Relaxed point defects in GaInTe2 (Cm)

Each is one defect in a periodic cell, named by the atoms that it adds and removes. Nearby atoms may have rearranged, and its site needn't be the most stable one. Unless it was free, the lattice is the bulk crystal's, which may come from another functional.

One Te vacancy (Ga12In12Te23, charge +2), relaxed in r2SCAN+rVV10:
47
Lattice="-8.9445 6.2833 -0.0684 -2.5845 4.1889 10.5114 8.9445 10.4722 0.0684" pbc="T T T"
In 5.949 8.688 0.629
In -3.056 10.156 0.588
In -2.628 2.085 0.743
In -2.687 6.232 0.765
Te -0.983 4.163 1.738
Te -1.1 8.473 1.7
Te -1.02 16.597 1.695
Te 2.237 6.288 2.003
Te -6.623 8.32 1.962
Te 2.351 10.488 2.015
Te 2.36 14.586 1.998
Ga -4.916 6.224 2.144
Ga -5.075 10.497 2.227
Ga 4.094 12.541 2.203
Ga 3.915 8.315 2.252
In -2.128 4.197 4.377
In -2.177 8.366 4.368
In -2.108 16.757 4.353
Te -4.077 6.268 4.657
Te -4.186 10.419 4.708
Te 4.917 12.563 4.72
Te -4.162 14.751 4.668
In -2.405 12.579 4.942
Te -7.543 8.39 5.797
Te 1.374 6.306 5.9
Te 1.37 10.468 5.855
Te 1.429 14.681 5.872
Ga -0.292 4.193 6.234
Ga -0.331 8.386 6.228
Ga -0.27 16.781 6.216
Ga -0.165 12.594 6.307
Ga -6.56 8.396 8.273
Ga 2.365 10.501 8.332
Ga -6.573 12.585 8.289
Ga 2.43 14.71 8.338
Te -4.853 6.313 8.434
Te -4.878 14.708 8.432
Te -4.897 10.504 8.458
Te 4.09 12.553 8.462
Te -10.389 10.485 8.586
Te -1.419 16.771 8.631
Te -1.473 8.394 8.651
Te -1.423 12.611 8.678
In -8.772 8.392 9.644
In 0.14 10.458 9.704
In -8.819 12.573 9.662
In 0.192 14.708 9.727

One Te vacancy (Ga12In12Te23, charge -2), relaxed in r2SCAN+rVV10:
47
Lattice="-8.9445 6.2833 -0.0684 -2.5845 4.1889 10.5114 8.9445 10.4722 0.0684" pbc="T T T"
In -2.653 6.421 0.804
In 6.202 7.797 0.781
In 6.329 12.375 0.85
In -2.706 11.17 0.881
Te -1.054 4.152 1.702
Te -1.086 16.362 1.712
Te -1.2 8.717 1.758
Te -6.58 8.351 1.945
Te 2.319 10.5 2.036
Te 2.408 14.592 2.012
Ga -4.898 6.272 2.143
Te 2.242 6.301 2.081
Ga -4.911 10.536 2.236
Ga 4.084 12.48 2.183
Ga 4.041 8.349 2.252
In -2.11 12.43 3.871
In -2.13 4.165 4.357
In -2.256 8.498 4.416
In -2.176 16.604 4.372
Te -4.05 6.259 4.666
Te 4.928 12.524 4.696
Te -4.095 14.579 4.725
Te -4.227 10.486 4.818
Te -7.558 8.368 5.832
Te 1.331 10.474 5.85
Te 1.345 6.307 5.899
Te 1.336 14.652 5.887
Ga -0.557 12.566 6.126
Ga -0.29 4.19 6.226
Ga -0.345 8.419 6.219
Ga -0.304 16.744 6.211
Ga -6.56 8.406 8.319
Ga 2.342 10.531 8.283
Ga -6.569 12.658 8.299
Ga 2.337 14.664 8.336
Te -4.912 6.286 8.464
Te -4.921 10.528 8.491
Te 4.014 12.618 8.452
Te -4.939 14.73 8.495
Te -10.376 10.499 8.593
Te -1.428 8.427 8.683
Te -1.454 16.767 8.653
Te -1.505 12.587 8.753
In -8.777 12.603 9.666
In 0.145 14.636 9.75
In 0.151 18.838 9.719
In 0.187 10.542 9.8

One Te vacancy (Ga12In12Te23, charge +1, atomic moments summing to 0.5 μB), relaxed in r2SCAN+rVV10:
47
Lattice="-8.9445 6.2833 -0.0684 -2.5845 4.1889 10.5114 8.9445 10.4722 0.0684" pbc="T T T"
In -2.662 6.381 0.759
In -2.738 10.934 0.802
In 6.354 12.449 0.809
In -2.646 14.11 0.824
Te -1.028 4.19 1.695
Te -1.156 8.665 1.711
Te -1.091 16.422 1.699
Te -6.6 8.346 1.915
Te 2.218 6.293 1.991
Te 2.444 10.46 1.978
Te 2.424 14.585 1.981
Ga -4.897 6.264 2.122
Ga -5.007 10.525 2.144
Ga 4 8.274 2.241
Ga 4.139 12.527 2.208
In -2.122 4.205 4.348
In -2.208 8.428 4.362
In -2.135 16.704 4.356
Te -4.07 6.283 4.64
Te -4.236 10.448 4.704
Te 4.935 12.563 4.73
Te -4.235 14.758 4.725
In -2.445 12.6 4.882
Te -7.554 8.374 5.79
Te 1.335 10.476 5.827
Te 1.345 6.326 5.878
Te 1.437 14.661 5.861
Ga -0.292 4.196 6.216
Ga -0.363 8.396 6.218
Ga -0.277 16.748 6.208
Ga -0.201 12.605 6.27
Ga -6.556 8.387 8.272
Ga 2.316 10.498 8.307
Ga -6.614 12.613 8.302
Te -4.875 6.28 8.43
Te -4.929 10.526 8.45
Ga 2.402 14.663 8.372
Te -4.96 14.714 8.496
Te -1.524 8.396 8.636
Te -10.414 10.467 8.565
Te 4.016 12.526 8.568
Te -1.48 12.612 8.638
Te -1.449 16.773 8.624
In -8.779 8.383 9.618
In -8.851 12.577 9.62
In 0.094 10.465 9.69
In 0.161 14.691 9.684

One Ga vacancy (Ga11In12Te24, charge -3), relaxed in r2SCAN+rVV10:
47
Lattice="-8.9445 6.2833 -0.0684 -2.5845 4.1889 10.5114 8.9445 10.4722 0.0684" pbc="T T T"
In -2.865 10.4 0.631
In -2.794 6.271 0.67
In -2.69 2.097 0.777
In 6.214 8.357 0.843
Te -1.151 8.363 1.717
Te -1.15 12.491 1.749
Te -1.081 4.187 1.764
Te -1.063 16.715 1.767
Te -6.696 8.33 1.914
Te 2.303 6.27 2.024
Te 2.315 10.454 2.018
Te 2.341 14.624 2.02
Ga -4.984 6.34 2.118
Ga -5.032 10.347 2.111
Ga 3.982 8.334 2.2
Ga 4.013 12.544 2.198
In -2.136 4.202 4.441
In -2.171 8.383 4.424
In -2.249 12.529 4.383
In -2.198 16.74 4.403
Te -4.158 10.447 4.646
Te -4.103 6.272 4.651
Te 4.842 12.568 4.726
Te -4.141 14.666 4.664
Te -7.606 8.382 5.847
Te 1.293 10.498 5.918
Te 1.289 14.666 5.918
Te 1.362 6.298 6.019
Ga -0.4 12.562 6.249
Ga -0.304 4.261 6.32
Ga -0.329 8.321 6.307
Ga -0.35 16.804 6.263
Ga -6.561 8.413 8.317
Te -4.967 10.443 8.435
Ga 2.357 10.512 8.391
Ga 2.306 14.71 8.396
Te -4.952 14.789 8.415
Te -4.931 6.268 8.468
Te 3.985 12.653 8.537
Te -1.334 8.276 8.749
Te -10.268 10.59 8.688
Te -1.547 12.568 8.675
Te -1.513 16.8 8.676
In -7.794 12.568 9.241
In -8.8 8.409 9.644
In 0.107 10.444 9.714
In 0.056 14.662 9.712

One Ga vacancy (Ga11In12Te24, charge -2, atomic moments summing to 0.6 μB), relaxed in r2SCAN+rVV10:
47
Lattice="-8.9445 6.2833 -0.0684 -2.5845 4.1889 10.5114 8.9445 10.4722 0.0684" pbc="T T T"
In -2.687 2.09 0.787
In -2.69 6.198 0.789
In -2.739 10.509 0.795
In 6.229 8.367 0.873
Te -6.436 8.344 1.589
Te -0.991 4.123 1.777
Te -1.109 8.363 1.76
Te -1.05 12.562 1.81
Te -1.04 16.728 1.77
Te 2.301 6.269 2.043
Te 2.32 10.452 2.016
Te 2.345 14.636 2.024
Ga -4.903 6.269 2.142
Ga 3.987 8.335 2.223
Ga -4.946 10.438 2.156
Ga 4.009 12.542 2.198
In -2.171 4.175 4.409
In -2.211 8.402 4.423
In -2.254 12.538 4.421
In -2.203 16.735 4.393
Te -4.108 6.271 4.685
Te -4.183 10.461 4.711
Te 4.827 12.556 4.723
Te -4.147 14.67 4.691
Te -7.593 8.347 5.814
Te 1.29 6.297 5.911
Te 1.317 10.515 5.921
Te 1.289 14.659 5.923
Ga -0.32 4.195 6.246
Ga -0.344 8.384 6.25
Ga -0.398 12.561 6.27
Ga -0.36 16.788 6.253
Ga -6.615 8.355 8.318
Ga 2.304 10.553 8.419
Ga 2.309 14.703 8.4
Te -4.92 6.277 8.477
Te -5.225 10.556 8.522
Te -5.215 14.655 8.529
Te -10.201 10.604 8.648
Te 4.001 12.634 8.56
Te -1.288 8.272 8.715
Te -1.6 12.584 8.673
Te -1.573 16.763 8.655
In -7.811 12.581 8.962
In 0.061 10.498 9.732
In 0.045 14.656 9.707
In 0.094 18.826 9.712

One In vacancy (Ga12In11Te24, charge -1), relaxed in r2SCAN+rVV10:
47
Lattice="-8.9445 6.2833 -0.0684 -2.5845 4.1889 10.5114 8.9445 10.4722 0.0684" pbc="T T T"
In -2.643 2.052 0.77
In -2.738 6.218 0.807
In 6.208 8.339 0.849
In -2.853 10.411 0.87
Te -1.086 8.347 1.728
Te -1.103 12.489 1.725
Te -1.018 16.668 1.726
Te -1.011 4.138 1.789
Te -6.657 8.306 1.849
Te 2.29 6.277 2
Te 2.336 10.482 2.003
Te 2.374 14.627 1.996
Ga -4.979 6.331 2.158
Ga 3.981 8.347 2.202
Ga -5.083 10.353 2.177
Ga 4.058 12.544 2.189
In -2.194 8.385 4.384
In -2.238 12.543 4.375
In -2.151 16.737 4.364
In -2.151 4.16 4.454
Te -4.072 6.255 4.676
Te -4.152 10.461 4.695
Te 4.862 12.541 4.725
Te -4.112 14.688 4.667
Te 1.355 6.36 5.686
Te -7.457 8.345 5.778
Te 1.292 10.512 5.893
Te 1.337 14.668 5.889
Ga -0.195 4.194 6.237
Ga -0.389 12.611 6.232
Ga -0.285 16.823 6.207
Ga -0.399 8.435 6.273
Ga -6.915 12.239 8.128
Ga -6.419 8.261 8.239
Ga 2.162 10.496 8.412
Ga 2.324 14.663 8.373
Te -4.794 6.151 8.461
Te -4.928 10.479 8.468
Te 3.956 12.523 8.54
Te -1.485 8.363 8.636
Te -1.573 12.733 8.639
Te -5.388 14.474 8.551
Te -1.446 17.005 8.63
Te -9.324 11.09 8.784
In -8.565 8.462 9.681
In -0.09 10.493 9.693
In 0.074 14.782 9.699

One In vacancy (Ga12In11Te24, charge -2, atomic moments summing to 0.6 μB), relaxed in r2SCAN+rVV10:
47
Lattice="-8.9445 6.2833 -0.0684 -2.5845 4.1889 10.5114 8.9445 10.4722 0.0684" pbc="T T T"
In -2.654 2.088 0.772
In -2.745 6.238 0.774
In 6.258 8.371 0.838
In -2.781 10.461 0.751
Te -1.007 4.167 1.744
Te -1.092 8.36 1.725
Te -1.061 12.523 1.737
Te -1.009 16.721 1.748
Te -6.59 8.338 1.783
Te 2.34 6.267 1.989
Te 2.355 10.451 1.986
Te 2.367 14.627 2.021
Ga -4.953 6.331 2.143
Ga -4.985 10.363 2.123
Ga 4.02 8.333 2.191
Ga 4.044 12.545 2.184
In -2.134 4.176 4.405
In -2.171 8.406 4.398
In -2.208 12.532 4.373
In -2.16 16.74 4.373
Te -4.059 6.273 4.68
Te -4.135 10.467 4.672
Te 4.866 12.556 4.711
Te -4.097 14.668 4.655
Te 1.358 6.288 5.81
Te -7.531 8.322 5.814
Te 1.39 10.547 5.875
Te 1.344 14.672 5.901
Ga -0.256 4.163 6.232
Ga -0.267 8.411 6.199
Ga -0.344 12.58 6.22
Ga -0.321 16.782 6.235
Ga -6.554 8.34 8.311
Ga 2.385 10.573 8.37
Ga 2.361 14.713 8.381
Te -4.843 6.273 8.47
Te -5.218 10.592 8.493
Ga -7.551 12.581 8.531
Te 4.076 12.661 8.532
Te -5.209 14.615 8.471
Te -1.54 12.565 8.629
Te -1.529 16.786 8.637
Te -0.998 8.167 8.712
Te -9.914 10.716 8.684
In 0.154 10.511 9.694
In 0.086 14.659 9.678
In 0.17 18.817 9.72

One interstitial Te atom (Ga12In12Te25, charge -2), relaxed in r2SCAN+rVV10:
49
Lattice="-8.9445 6.2833 -0.0684 -2.5845 4.1889 10.5114 8.9445 10.4722 0.0684" pbc="T T T"
In 5.919 8.37 0.537
In -3.268 10.411 0.455
In -2.721 2.076 0.619
In -2.748 6.337 0.675
Te -1.221 12.47 0.665
Te -1.077 4.181 1.601
Te 7.759 10.337 1.567
Te -1.295 8.555 1.669
Te 2.375 14.626 1.85
Te -6.705 8.268 1.92
Te 2.282 10.538 2.006
Ga -4.948 6.262 2.063
Te 2.149 6.25 2.102
Ga 4.038 12.54 2.125
Ga 3.855 8.321 2.181
Ga -5.081 10.451 2.379
Te -0.624 13.08 3.249
In -2.153 16.599 4.182
In -2.129 4.161 4.266
In -2.245 8.374 4.358
Te -4.104 6.203 4.591
Te 4.94 12.533 4.617
Te -4.369 14.822 4.66
Te -4.281 10.328 4.942
In -2.659 12.603 5.076
Te 1.376 6.313 5.701
Te -7.552 8.351 5.667
Te 1.127 10.56 5.756
Te 1.24 14.498 5.841
Ga -0.285 16.704 6.04
Ga -0.264 4.201 6.108
Ga -0.347 8.364 6.179
Ga -0.558 12.524 6.638
Ga -6.524 8.402 8.143
Ga 2.407 10.48 8.083
Ga -6.501 12.581 8.083
Te -4.839 14.652 8.171
Ga 2.361 14.758 8.226
Te -4.862 6.321 8.315
Te 3.977 12.682 8.269
Te -4.839 10.465 8.394
Te -1.393 16.751 8.447
Te -10.262 10.559 8.499
Te -1.342 8.402 8.656
Te -1.284 12.457 9.155
In -8.748 8.374 9.496
In -8.581 12.657 9.678
In 0.24 14.735 9.751
In 0.517 10.26 9.909

One interstitial Ga atom (Ga13In12Te24, charge +3), relaxed in r2SCAN+rVV10:
49
Lattice="-8.9445 6.2833 -0.0684 -2.5845 4.1889 10.5114 8.9445 10.4722 0.0684" pbc="T T T"
In -2.668 6.281 0.726
In -2.713 10.438 0.818
In -2.606 2.05 0.871
In 6.223 8.301 1.092
Te -0.947 4.175 1.596
Te -0.945 16.667 1.647
Te -1.028 8.346 1.739
Te -1.025 12.491 1.808
Te -6.609 8.304 1.925
Te 2.349 14.635 1.964
Ga -4.883 6.24 2.107
Te 2.287 6.24 2.075
Te 2.297 10.465 2.109
Ga -4.954 10.433 2.151
Ga 3.996 12.523 2.168
Ga 3.938 8.318 2.327
In -1.985 4.301 4.22
In -2.21 8.352 4.346
In -2.021 16.604 4.281
In -2.236 12.505 4.419
Te -4.058 6.198 4.633
Te -4.147 10.425 4.673
Te -4.072 14.691 4.743
Te 5.188 12.558 4.867
Te -7.401 8.359 5.709
Te 1.446 6.359 5.834
Te 1.413 14.567 5.849
Te 1.306 10.46 5.889
Ga -0.106 4.202 5.996
Ga -0.129 16.75 6.035
Ga -0.373 8.358 6.194
Ga -0.379 12.545 6.253
Ga 5.932 12.59 7.513
Ga -6.541 8.446 8.214
Ga -6.55 12.541 8.209
Ga 2.183 14.868 8.315
Te -1.466 4.149 8.353
Ga 2.141 10.286 8.372
Te -4.874 10.499 8.421
Te -1.431 16.845 8.419
Te -4.981 6.297 8.532
Te -4.959 14.679 8.504
Te -1.564 8.319 8.618
Te -1.573 12.571 8.678
Te 3.597 12.565 8.749
In -8.751 8.434 9.594
In -8.737 12.707 9.677
In -0.048 10.423 9.785
In 0.038 14.533 9.819

One interstitial Ga atom (Ga13In12Te24, charge +2, atomic moments summing to 0.6 μB), loosely relaxed in r2SCAN+rVV10:
49
Lattice="-8.9445 6.2833 -0.0684 -2.5845 4.1889 10.5114 8.9445 10.4722 0.0684" pbc="T T T"
In -2.669 6.268 0.743
In -2.644 2.045 0.767
In -2.706 10.442 0.812
In 6.228 8.317 1.047
Te -0.977 4.147 1.626
Te -1.025 8.345 1.742
Te -0.971 16.694 1.671
Te -1.023 12.504 1.798
Te -6.595 8.322 1.945
Te 2.35 14.631 1.963
Ga -4.894 6.235 2.108
Te 2.303 6.241 2.075
Te 2.31 10.464 2.065
Ga 4.007 12.522 2.121
Ga -4.938 10.436 2.166
Ga 3.954 8.331 2.312
In -2.061 4.227 4.248
In -2.092 16.685 4.294
In -2.196 8.347 4.357
In -2.218 12.519 4.417
Te -4.067 6.214 4.632
Te -4.125 10.429 4.687
Te 4.977 12.559 4.667
Te -4.077 14.679 4.737
Te -7.477 8.36 5.741
Te 1.373 14.602 5.844
Te 1.41 6.328 5.851
Te 1.323 10.457 5.891
Ga -0.196 4.194 6.081
Ga -0.223 16.755 6.11
Ga -0.361 8.363 6.214
Ga -0.361 12.545 6.253
Ga 6.07 12.612 7.346
Ga -6.535 8.418 8.221
Ga -6.567 12.558 8.239
Ga 2.227 14.821 8.315
Te -4.933 6.284 8.443
Ga 2.193 10.332 8.374
Te -4.89 10.498 8.436
Te -10.334 10.48 8.452
Te -4.944 14.677 8.497
Te -1.425 16.774 8.543
Te -1.531 8.341 8.645
Te -1.529 12.558 8.681
Te 3.687 12.568 8.706
In -8.732 8.388 9.618
In -8.757 12.662 9.685
In 0.007 10.433 9.788
In 0.071 14.568 9.79

One interstitial In atom (Ga12In13Te24, charge +3), relaxed in r2SCAN+rVV10:
49
Lattice="-8.9445 6.2833 -0.0684 -2.5845 4.1889 10.5114 8.9445 10.4722 0.0684" pbc="T T T"
In -2.631 2.096 0.758
In -2.66 6.28 0.781
In 6.273 8.3 1
In -2.698 10.461 0.995
Te -0.915 16.707 1.509
Te -0.98 4.168 1.704
Te -1.011 8.347 1.8
Te -0.939 12.525 1.756
Te -6.597 8.332 1.959
Te 2.347 10.459 1.974
Te 2.39 14.621 1.967
Ga -4.888 6.254 2.134
Ga 4.043 12.505 2.145
Te 2.277 6.283 2.161
Ga 3.974 8.354 2.236
Ga -4.997 10.456 2.241
In -1.893 16.753 4.124
In -2.071 4.271 4.349
In -2.22 8.351 4.413
In -2.085 12.466 4.394
Te -4.113 6.232 4.668
Te -4.104 10.498 4.74
Te 5.016 12.5 4.682
Te -3.925 14.709 4.663
Te -7.459 8.46 5.733
Te 1.458 14.597 5.786
Te 1.362 6.333 5.89
Te 1.331 10.441 5.973
Ga -0.096 16.786 6.014
Ga -0.266 4.213 6.21
Ga -0.388 8.368 6.266
Ga -0.29 12.569 6.257
In -3.867 16.758 6.916
Ga -6.562 8.433 8.216
Ga -6.703 12.51 8.29
Ga 2.278 14.812 8.263
Te -4.95 6.322 8.437
Te -1.308 16.804 8.426
Te -4.932 10.531 8.469
Te -1.525 4.199 8.586
Ga 1.969 10.501 8.553
Te -1.624 12.627 8.603
Te -5.203 14.752 8.64
Te -1.633 8.35 8.665
Te 3.732 12.556 8.664
In -8.775 8.503 9.614
In -8.931 12.592 9.669
In 0.067 14.577 9.676
In -0.242 10.473 9.864

One interstitial In atom (Ga12In13Te24, charge +1), loosely relaxed in r2SCAN+rVV10:
49
Lattice="-8.9445 6.2833 -0.0684 -2.5845 4.1889 10.5114 8.9445 10.4722 0.0684" pbc="T T T"
In -2.649 2.114 0.847
In -2.753 10.536 0.817
In -2.773 6.213 0.87
In 6.374 8.413 0.852
Te -1.163 8.372 1.799
Te -1.022 12.54 1.803
Te -0.988 16.779 1.835
Te -1.043 4.207 1.901
Te 2.405 6.324 2.027
Te 2.421 10.509 1.985
Te -6.641 8.374 2.115
Te 2.294 14.632 2.105
Ga -4.993 6.252 2.244
Ga 4.136 8.398 2.172
Ga -4.942 10.438 2.237
Ga 4.071 12.63 2.277
Ga 1.257 8.418 3.803
In -2.361 8.385 4.404
In -2.188 12.592 4.424
In -2.184 16.783 4.447
In -2.229 4.199 4.507
Te -4.121 14.693 4.678
Te -4.196 6.262 4.767
Te -4.163 10.547 4.756
Te 4.812 12.565 4.812
Te -7.623 8.401 5.919
Te 1.361 14.727 5.926
Te 1.351 10.588 6.001
Te 1.343 6.179 6.067
Ga -0.348 12.684 6.282
Ga -0.344 16.791 6.301
Ga -0.405 4.153 6.375
In -0.507 8.386 6.457
Ga -6.646 8.428 8.396
Ga 2.378 14.726 8.39
Te -4.933 6.36 8.537
Ga 2.41 10.552 8.452
Ga -6.642 12.608 8.469
Te -4.941 14.69 8.524
Te -4.97 10.516 8.582
Te 4.07 12.635 8.552
Te -10.468 10.527 8.739
Te -1.519 12.623 8.694
Te -1.517 16.797 8.716
Te -1.599 8.454 9.045
In 0.152 10.565 9.734
In 0.129 14.699 9.688
In -8.862 12.593 9.832
In 0.078 18.87 9.82

One interstitial In atom (Ga12In13Te24, charge +2, atomic moments summing to 0.6 μB), relaxed in r2SCAN+rVV10:
49
Lattice="-8.9445 6.2833 -0.0684 -2.5845 4.1889 10.5114 8.9445 10.4722 0.0684" pbc="T T T"
In -2.637 2.085 0.698
In -2.675 6.284 0.771
In 6.253 8.308 0.964
In -2.731 10.454 0.969
Te -0.938 16.706 1.535
Te -0.992 4.164 1.668
Te -1.037 8.352 1.809
Te -0.975 12.516 1.755
Te -6.625 8.323 1.981
Te 2.345 10.464 2.005
Te 2.379 14.618 1.969
Ga -4.902 6.253 2.129
Te 2.259 6.271 2.144
Ga 4.056 12.522 2.097
Ga 3.961 8.335 2.193
Ga -5.007 10.446 2.238
In -1.949 16.772 4.152
In -2.074 4.261 4.311
In -2.224 8.364 4.425
In -2.108 12.479 4.392
Te 4.99 12.563 4.606
Te -3.95 14.689 4.598
Te -4.102 6.237 4.656
Te -4.118 10.494 4.74
Te -7.49 8.443 5.756
Te 1.413 14.618 5.816
Te 1.363 6.341 5.907
Te 1.349 10.45 5.984
Ga -0.17 16.791 6.094
Ga -0.274 4.221 6.193
Ga -0.377 8.382 6.272
Ga -0.301 12.567 6.262
In -3.832 16.755 6.876
Ga -6.547 8.433 8.232
Ga -6.718 12.514 8.326
Ga 2.287 14.794 8.29
Te -4.923 6.313 8.39
Te -4.929 10.544 8.465
Ga 2.067 10.495 8.55
Te -1.303 16.799 8.55
Te -1.513 4.18 8.579
Te -1.575 12.63 8.634
Te 3.802 12.576 8.644
Te -5.153 14.693 8.641
Te -1.597 8.366 8.675
In -8.749 8.495 9.629
In -8.941 12.57 9.689
In 0.111 14.589 9.725
In -0.16 10.478 9.852

Te in place of one Ga atom (Ga11In12Te25, charge +3), relaxed in r2SCAN+rVV10:
48
Lattice="-8.9445 6.2833 -0.0684 -2.5845 4.1889 10.5114 8.9445 10.4722 0.0684" pbc="T T T"
In -2.245 6.313 0.674
In -2.569 10.503 0.725
In 6.283 8.38 0.791
In 6.177 12.526 0.803
Te -0.922 12.628 1.741
Te -1.072 4.085 1.848
Te 7.873 10.492 1.802
Te -0.964 8.426 1.881
Te -6.615 8.536 1.927
Te 2.361 6.251 1.971
Te 2.348 10.323 1.95
Te 2.011 14.366 1.972
Ga -4.802 10.581 2.147
Te -4.965 6.204 2.211
Ga 4.072 8.287 2.208
Ga 3.939 12.431 2.182
In -2.128 12.626 4.418
In -2.231 16.76 4.37
In -2.211 4.087 4.526
In -2.156 8.473 4.516
Te -4.098 10.531 4.679
Te 4.732 12.554 4.703
Te -4.118 14.648 4.666
Te -4.104 6.329 4.876
Te -7.653 8.402 5.83
Te 1.344 14.693 5.84
Te 1.33 6.283 5.883
Te 1.376 10.459 5.852
Ga -0.273 12.569 6.234
Ga -0.372 16.757 6.207
Ga -0.33 4.219 6.343
Ga -0.275 8.397 6.326
Ga -6.672 8.38 8.302
Ga 2.372 10.506 8.324
Ga -6.596 12.627 8.283
Ga 2.333 14.682 8.308
Te -4.964 6.334 8.423
Te -4.981 10.479 8.41
Te -4.893 14.68 8.432
Te 4.022 12.603 8.491
Te -1.495 12.564 8.618
Te -1.551 16.728 8.616
Te -1.545 4.222 8.728
Te -1.514 8.417 8.693
In -8.838 12.598 9.585
In 0.15 10.505 9.674
In 0.105 14.653 9.657
In 0.017 18.797 9.682

Te in place of one Ga atom (Ga11In12Te25, charge +2, atomic moments summing to 0.6 μB), relaxed in r2SCAN+rVV10:
48
Lattice="-8.9445 6.2833 -0.0684 -2.5845 4.1889 10.5114 8.9445 10.4722 0.0684" pbc="T T T"
In -2.646 2.095 0.773
In -2.661 6.298 0.804
In -2.674 10.441 0.799
In 6.291 8.345 0.89
Te -0.999 4.176 1.726
Te -0.968 12.527 1.722
Te -1 8.361 1.779
Te -0.947 16.737 1.771
Te -6.585 8.38 1.943
Te 2.357 6.281 2.046
Te 2.405 10.445 2.015
Te 2.41 14.648 1.982
Ga -4.9 6.305 2.145
Ga 4.061 8.331 2.24
Ga -4.905 10.468 2.152
Ga 4.069 12.539 2.202
In -2.307 16.748 4.22
In -2.173 4.259 4.331
In -2.169 8.37 4.403
In -2.13 12.498 4.351
Te -4.124 6.299 4.676
Te -4.094 10.466 4.681
Te -4.031 14.613 4.73
Te 4.883 12.599 4.768
Te -7.504 8.656 5.717
Te 1.485 14.381 5.762
Te 1.376 6.338 5.885
Te 1.414 10.4 5.892
Ga -0.385 4.348 6.226
Ga -0.322 12.404 6.227
Ga -0.335 8.391 6.267
Te -0.19 16.758 6.341
Ga -6.648 8.427 8.263
Ga -6.63 12.585 8.303
Ga 2.282 14.66 8.326
Te -5.021 6.302 8.434
Ga 2.32 10.461 8.403
Te -4.972 10.485 8.492
Te -4.95 14.656 8.492
Te -1.54 4.247 8.641
Te -1.517 12.547 8.62
Te 3.959 12.591 8.582
Te -1.52 8.397 8.675
Te -1.756 16.778 8.877
In 0.092 10.466 9.75
In -8.852 12.595 9.659
In 0.036 14.646 9.702
In 0.035 18.886 9.683

Te in place of one In atom (Ga12In11Te25, charge +3), relaxed in r2SCAN+rVV10:
48
Lattice="-8.9445 6.2833 -0.0684 -2.5845 4.1889 10.5114 8.9445 10.4722 0.0684" pbc="T T T"
Te -2.721 6.288 0.673
In -2.736 10.574 0.815
In 6.108 12.45 0.771
In 6.268 8.382 0.866
Te -1.174 4.192 1.699
Te -1.114 8.305 1.756
Te 7.897 10.514 1.833
Te -1.009 12.547 1.819
Te -6.589 8.376 1.88
Te 2.333 14.635 1.945
Te 2.318 6.272 2.025
Te 2.29 10.387 2.015
Ga 4.029 8.338 2.249
Ga -4.982 10.492 2.23
Ga 3.944 12.484 2.25
Ga -5.117 6.247 2.405
In -2.213 16.744 4.407
In -2.225 4.097 4.453
In -2.163 8.408 4.528
In -2.155 12.644 4.471
Te -4.14 14.662 4.713
Te -4.057 6.286 4.759
Te -4.119 10.496 4.777
Te 4.767 12.542 4.756
Te -7.614 8.337 5.73
Te 1.355 6.291 5.803
Te 1.408 10.504 5.891
Te 1.361 14.658 5.879
Ga -0.261 4.178 6.205
Ga -0.349 16.725 6.243
Ga -0.211 8.424 6.286
Ga -0.295 12.572 6.294
Te -4.841 10.486 8.019
Ga -6.562 8.39 8.171
Ga -6.537 12.585 8.201
Ga 2.356 14.67 8.346
Te -4.908 6.3 8.432
Ga 2.381 10.527 8.373
Te -4.912 14.684 8.515
Te -1.488 4.203 8.578
Te 4.05 12.599 8.558
Te -1.412 8.383 8.656
Te -1.48 12.573 8.693
Te -1.457 16.781 8.679
In -8.784 8.415 9.56
In -8.773 12.511 9.558
In 0.164 10.502 9.729
In 0.139 14.665 9.724

Te in place of one In atom (Ga12In11Te25, charge +1), relaxed in r2SCAN+rVV10:
48
Lattice="-8.9445 6.2833 -0.0684 -2.5845 4.1889 10.5114 8.9445 10.4722 0.0684" pbc="T T T"
In -2.678 2.069 0.748
In -2.692 6.257 0.78
In -2.583 10.501 0.813
In 6.394 8.279 0.886
Te -0.67 12.489 1.565
Te -1.027 4.154 1.741
Te -0.988 8.32 1.73
Te -1 16.744 1.763
Te -6.567 8.408 1.984
Te 2.412 10.423 1.978
Te 2.356 14.669 2.017
Ga -4.916 6.283 2.137
Te 2.406 6.282 2.064
Ga 4.127 8.349 2.249
Ga -4.849 10.468 2.154
Ga 4.038 12.567 2.171
Te -2.347 12.613 4.201
In -2.184 4.192 4.37
In -2.09 8.269 4.361
In -2.17 16.848 4.375
Te -4.115 6.295 4.669
Te 4.804 12.6 4.717
Te -4.069 10.364 4.763
Te -4.222 14.849 4.813
Te -7.599 8.398 5.824
Te 1.255 14.661 5.821
Te 1.371 6.275 5.914
Te 1.28 10.472 5.855
Ga -0.347 4.208 6.244
Ga -0.357 16.806 6.243
Ga -0.332 8.33 6.282
Ga -0.345 12.566 6.291
Ga -6.625 8.388 8.304
Ga -6.626 12.567 8.337
Ga 2.286 14.65 8.337
Te -4.979 6.264 8.427
Ga 2.281 10.514 8.373
Te -4.952 10.474 8.477
Te 3.977 12.574 8.535
Te -4.989 14.689 8.484
Te -1.601 12.572 8.625
Te -1.525 16.783 8.647
Te -1.505 4.206 8.668
Te -1.519 8.379 8.68
In 0.061 10.485 9.74
In -8.848 12.564 9.685
In 0.06 14.661 9.677
In 0.099 18.857 9.728
